Relaxed surfaces of V5Pd2Au4 (I4/mmm)

Miller indices refer to the conventional cell with roughly a = 3.3 Å, c = 32.0 Å. A slab's termination, or an adsorbate's site, needn't be the most stable one. Unless it was free, the lattice is the bulk crystal's, which may come from another functional.

A (001) slab (4 Au, 2 Pd and 5 V atoms, net moment 3.5 μB), relaxed in r2SCAN:
11
Lattice="3.2652 0 0 0 3.2652 0 0 0 28.9415" pbc="T T F"
Au 0 0 7.27
V 1.633 1.633 8.737
V 0 0 10.17
Au 1.633 1.633 11.541
Pd 0 0 13.11
V 1.633 1.633 14.471
Pd 0 0 15.832
Au 1.633 1.633 17.401
V 0 0 18.771
V 1.633 1.633 20.205
Au 0 0 21.672

A (110) slab (20 Au, 10 Pd and 25 V atoms, net moment 8.6 μB), relaxed in r2SCAN with the first 11 atoms held:
55
Lattice="4.6176 0 0 -2.3088 16.0937 0 0 0 23.7952" pbc="T T F"
V 0 0 11.898
Pd 2.309 1.359 11.898
Au 0 2.94 11.898
V 2.309 4.288 11.898
V 0 5.811 11.898
Au 2.309 7.191 11.898
Au 0 8.903 11.898
V 2.309 10.283 11.898
V 0 11.805 11.898
Au 2.309 13.154 11.898
Pd 0 14.735 11.898
Au 0 2.956 7.142
Au 2.309 13.138 7.142
Au 2.309 7.183 7.174
Au 0 8.911 7.174
V 0 0 7.324
Pd 2.309 1.376 7.393
V 0 5.84 7.413
V 2.309 10.254 7.413
Pd 0 14.718 7.393
V 2.309 4.305 7.454
V 0 11.789 7.454
V 0 4.298 9.495
V 2.309 5.83 9.525
V 0 10.264 9.525
V 2.309 11.796 9.495
V 2.309 0 9.595
Pd 0 1.365 9.587
Au 2.309 2.93 9.649
Au 0 7.218 9.632
Au 2.309 8.875 9.632
Au 0 13.164 9.649
Pd 2.309 14.729 9.587
Au 2.309 2.93 14.146
Au 0 13.164 14.146
V 2.309 0 14.2
Pd 0 1.365 14.209
Au 0 7.218 14.164
Au 2.309 8.875 14.164
Pd 2.309 14.729 14.209
V 0 4.298 14.301
V 2.309 5.83 14.27
V 0 10.264 14.27
V 2.309 11.796 14.301
V 2.309 4.305 16.341
V 0 11.789 16.341
Pd 2.309 1.376 16.403
V 0 5.84 16.382
V 2.309 10.254 16.382
Pd 0 14.718 16.403
V 0 0 16.471
Au 2.309 7.183 16.621
Au 0 8.911 16.621
Au 0 2.956 16.654
Au 2.309 13.138 16.654

A (107) slab (16 Au, 8 Pd and 20 V atoms, net moment 7 μB), relaxed in r2SCAN:
44
Lattice="3.2652 0 0 -1.6326 19.7385 0 0 0 25.5677" pbc="T T F"
V -0.001 16.277 7.709
Au 1.63 14.159 7.86
V 1.635 3.43 8.414
Pd -0.004 11.968 8.443
Au 0.001 1.311 8.5
Au 0 18.771 8.544
V 1.618 10.096 9.037
Au 1.635 5.886 9.426
Pd 0.005 8.136 9.541
V 1.633 16.876 9.564
V -0.002 14.796 9.942
V 0.003 3.933 10.293
V 1.634 1.825 10.594
Au 1.63 12.74 10.594
Pd -0.002 10.49 11.002
Au 1.633 19.425 11.12
V 1.636 8.416 11.625
Au 0 17.11 11.65
Pd 0.001 6.34 11.835
V 1.633 15.014 12.287
Au 1.637 4.108 12.368
V -0.003 12.882 12.716
V 0.003 2.02 12.852
Au 1.628 10.793 13.2
V 0 19.626 13.281
Pd -0.001 8.562 13.732
V 1.629 6.485 13.942
Au 1.633 17.53 13.918
Au -0.001 15.215 14.448
Pd 0.002 4.412 14.565
Au 1.635 2.161 14.974
V 1.631 13.076 14.973
V -0.003 10.969 15.274
V 0.002 0.106 15.626
Pd -0.005 6.766 16.027
V 0 17.764 16.003
Au 1.63 9.015 16.141
V 1.647 4.805 16.531
Au 1.632 15.868 17.024
Pd 0.004 2.933 17.125
Au -0.001 13.591 17.068
V 1.63 11.471 17.154
Au 1.635 0.742 17.708
V 1.633 18.362 17.859

A (105) slab (32 Au, 16 Pd and 40 V atoms, net moment 14.6 μB), relaxed in r2SCAN:
88
Lattice="3.2652 0 0 0 36.091 0 0 0 26.208" pbc="T T F"
V 0 35.975 7.512
V 0 29.296 7.998
V 1.633 11.307 8.051
V 1.633 4.461 8.151
V 0 22.428 8.197
Pd 1.633 34.025 8.201
Au 1.633 27.218 8.347
Au 0 2.432 8.44
Au 0 9.219 8.364
Pd 0 16.007 8.361
Au 1.633 20.36 8.55
Au 1.633 13.841 8.744
Au 0 31.842 8.68
Au 1.633 6.99 8.782
Au 0 24.986 8.76
Pd 1.633 0.423 9.514
Pd 0 18.391 9.562
V 1.633 30.012 9.823
V 0 12.022 9.856
V 0 5.175 9.965
V 1.633 23.209 9.984
V 0 34.541 10.193
V 1.633 16.502 10.267
V 1.633 9.962 10.398
V 0 27.983 10.365
V 1.633 3.131 10.55
V 0 21.185 10.575
Pd 0 14.595 11.032
Pd 1.633 32.596 10.955
Au 0 7.913 11.185
Au 1.633 25.941 11.169
Au 0 1.254 11.601
Au 1.633 19.294 11.608
Au 1.633 12.494 11.898
Au 0 30.515 11.859
Au 1.633 5.688 12.005
Au 0 23.727 12.014
Pd 0 17.064 12.196
Pd 1.633 35.099 12.151
V 1.633 28.49 12.54
V 0 10.46 12.551
V 0 3.719 12.919
V 1.633 21.758 12.94
V 0 33.14 13.039
V 1.633 15.089 13.169
V 1.633 8.419 13.289
V 0 26.47 13.268
V 1.633 1.677 13.657
V 0 19.739 13.668
Pd 1.633 31.165 14.012
Pd 0 13.13 14.057
Au 0 6.45 14.203
Au 1.633 24.501 14.194
Au 1.633 17.714 14.349
Au 0 35.734 14.31
Au 1.633 10.884 14.607
Au 0 28.935 14.6
Au 1.633 4.225 15.023
Au 0 22.287 15.039
Pd 1.633 33.634 15.176
Pd 0 15.633 15.253
V 1.633 27.044 15.633
V 0 9.006 15.658
V 0 2.176 15.81
V 1.633 20.246 15.843
V 0 31.726 15.941
V 1.633 13.688 16.015
V 1.633 6.962 16.243
V 0 25.019 16.224
V 1.633 0.115 16.352
V 0 18.216 16.385
Pd 1.633 29.837 16.646
Pd 0 11.714 16.694
Au 0 5.148 17.426
Au 1.633 23.243 17.448
Au 1.633 16.387 17.528
Au 0 34.388 17.464
Au 0 27.869 17.658
Au 1.633 2.918 17.844
Au 1.633 9.706 17.768
Pd 1.633 32.221 17.847
Au 0 21.011 17.861
Pd 0 14.204 18.007
V 1.633 25.801 18.011
V 0 7.676 18.057
V 0 0.831 18.157
V 1.633 18.933 18.21
V 1.633 12.254 18.696
